Relaxed crystal structures

Er2Al3Si2 (C2/m), relaxed in r2SCAN:
{"group": "C2/m", "cell": {"a": 10.038, "b": 4.007, "c": 6.546, "beta": 100.63}, "sites": [["Er", "4i", 0.3805, 0, 0.6773], ["Al", "2a", 0, 0, 0], ["Al", "4i", 0.3059, 0, 0.1319], ["Si", "4i", 0.0932, 0, 0.6401]]}

ErAl3C3 (P63/mmc), relaxed in r2SCAN:
{"group": "P6_3/mmc", "cell": {"a": 3.404, "c": 17.17}, "sites": [["Er", "2a", 0, 0, 0], ["Al", "4f", "1/3", "2/3", 0.1333], ["Al", "2d", "1/3", "2/3", 0.75], ["C", "4f", "1/3", "2/3", 0.592], ["C", "2c", "1/3", "2/3", 0.25]]}

ErAl3C3 (Pnma), relaxed in r2SCAN:
{"group": "Pnma", "cell": {"a": 17.161, "b": 3.405, "c": 5.9}, "sites": [["Er", "4c", 0.0028, 0.25, 0.249], ["C", "4c", 0.087, 0.25, 0.9146], ["Al", "4c", 0.1331, 0.25, 0.5939], ["C", "4c", 0.2499, 0.25, 0.5815], ["Al", "4c", 0.2627, 0.25, 0.9146], ["Al", "4c", 0.3659, 0.25, 0.5696], ["C", "4c", 0.4025, 0.25, 0.9165]]}

Er2Co3Al9 (Cmcm), relaxed in r2SCAN:
{"group": "Cmcm", "cell": {"a": 12.598, "b": 7.404, "c": 9.176}, "sites": [["Er", "8g", 0.3406, 0.3329, 0.25], ["Co", "8e", 0.3286, 0, 0], ["Co", "4a", 0, 0, 0], ["Al", "4c", 0, 0.1254, 0.25], ["Al", "8g", 0.1081, 0.4474, 0.25], ["Al", "8f", 0, 0.3316, 0.5389], ["Al", "16h", 0.1692, 0.1665, 0.0718]]}

ErAlN2 (R-3m), relaxed in r2SCAN:
{"group": "R-3m", "cell": {"a": 3.173, "c": 15.295}, "sites": [["Er", "3a", 0, 0, 0], ["Al", "3b", 0, 0, 0.5], ["N", "6c", 0, 0, 0.2398]]}

Er2Al3C4 (P63/mmc), relaxed in r2SCAN:
{"group": "P6_3/mmc", "cell": {"a": 3.422, "c": 23.131}, "sites": [["C", "2a", 0, 0, 0], ["Er", "4f", "1/3", "2/3", 0.0638], ["C", "4f", "1/3", "2/3", 0.6339], ["Al", "4e", 0, 0, 0.1634], ["C", "2b", 0, 0, 0.25], ["Al", "2d", "1/3", "2/3", 0.75]]}
